Relaxed crystal structures

SrSn2O3 (Pcca), relaxed in r2SCAN+rVV10:
{"group": "Pcca", "cell": {"a": 5.691, "b": 9.646, "c": 9.842}, "sites": [["Sr", "4d", 0.25, 0, 0.124], ["Sn", "8f", 0.1329, 0.2877, 0.4096], ["O", "4c", 0, 0.1638, 0.25], ["O", "8f", 0.0719, 0.1636, 0.9511]]}

SrMgSn2O6 (P42/nmc), relaxed in r2SCAN+rVV10:
{"group": "P4_2/nmc", "origin": 2, "cell": {"a": 7.823, "c": 7.879}, "sites": [["Sr", "4d", 0.25, 0.25, 0.2225], ["Mg", "2a", 0.75, 0.25, 0.75], ["Mg", "2b", 0.75, 0.25, 0.25], ["Sn", "8e", 0, 0, 0], ["O", "8g", 0.25, 0.0584, 0.9622], ["O", "8g", 0.25, 0.5537, 0.5789], ["O", "8f", 0.437, 0.563, 0.25]]}

SrMgSn2O6 (P42/nmc), relaxed in r2SCAN:
{"group": "P4_2/nmc", "origin": 2, "cell": {"a": 7.842, "c": 7.9}, "sites": [["Sr", "4d", 0.25, 0.25, 0.2227], ["Mg", "2a", 0.75, 0.25, 0.75], ["Mg", "2b", 0.75, 0.25, 0.25], ["Sn", "8e", 0, 0, 0], ["O", "8g", 0.25, 0.0583, 0.9625], ["O", "8g", 0.25, 0.5536, 0.5788], ["O", "8f", 0.4372, 0.5628, 0.25]]}

SrSnO3 (Pnma), relaxed in r2SCAN+rVV10:
{"group": "Pbnm", "cell": {"a": 5.71, "b": 5.714, "c": 8.068}, "sites": [["Sr", "4c", 0.9944, 0.0267, 0.25], ["Sn", "4b", 0.5, 0, 0], ["O", "4c", 0.0682, 0.4868, 0.25], ["O", "8d", 0.7173, 0.2824, 0.0358]]}

SrZnSn2O6 (P42/nmc), relaxed in r2SCAN+rVV10:
{"group": "P4_2/nmc", "origin": 2, "cell": {"a": 7.793, "c": 7.928}, "sites": [["Sr", "4d", 0.25, 0.25, 0.224], ["Zn", "2a", 0.75, 0.25, 0.75], ["Zn", "2b", 0.75, 0.25, 0.25], ["Sn", "8e", 0, 0, 0], ["O", "8g", 0.25, 0.0616, 0.9649], ["O", "8g", 0.25, 0.5536, 0.5815], ["O", "8f", 0.4372, 0.5628, 0.25]]}

SrCaSn2O6 (Pmc21), relaxed in r2SCAN+rVV10:
{"group": "Pmc2_1", "cell": {"a": 7.987, "b": 5.602, "c": 5.699}, "sites": [["Ca", "2a", 0, 0.7423, 0.048], ["Sr", "2b", 0.5, 0.7611, 0.9608], ["Sn", "4c", 0.2454, 0.2492, 0.0003], ["O", "2a", 0, 0.8476, 0.463], ["O", "2b", 0.5, 0.6754, 0.5154], ["O", "4c", 0.1973, 0.4539, 0.2942], ["O", "4c", 0.2877, 0.0451, 0.7064]]}

SrMgSn2O6 (R-3), relaxed in r2SCAN+rVV10:
{"group": "R-3", "cell": {"a": 5.438, "c": 30.136}, "sites": [["Mg", "6c", 0, 0, 0.3211], ["Sr", "6c", 0, 0, 0.1855], ["Sn", "6c", 0, 0, 0.0705], ["Sn", "6c", 0, 0, 0.4168], ["O", "18f", 0.6417, 0.671, 0.0393], ["O", "18f", 0.6858, 0.9398, 0.1167]]}

SrMgSn2O6 (R3), relaxed in r2SCAN+rVV10:
{"group": "R3", "cell": {"a": 5.504, "c": 14.122}, "sites": [["Mg", "3a", 0, 0, 0.283], ["Sr", "3a", 0, 0, 0.746], ["Sn", "3a", 0, 0, 0.9839], ["Sn", "3a", 0, 0, 0.4911], ["O", "9b", 0.1065, 0.3564, 0.0569], ["O", "9b", 0.6613, 0.9628, 0.5646]]}

SrMgSn2O6 (R-3), relaxed in r2SCAN:
{"group": "R-3", "cell": {"a": 5.448, "c": 30.298}, "sites": [["Mg", "6c", 0, 0, 0.321], ["Sr", "6c", 0, 0, 0.1853], ["Sn", "6c", 0, 0, 0.0706], ["Sn", "6c", 0, 0, 0.4166], ["O", "18f", 0.642, 0.6715, 0.0393], ["O", "18f", 0.6854, 0.9408, 0.1164]]}
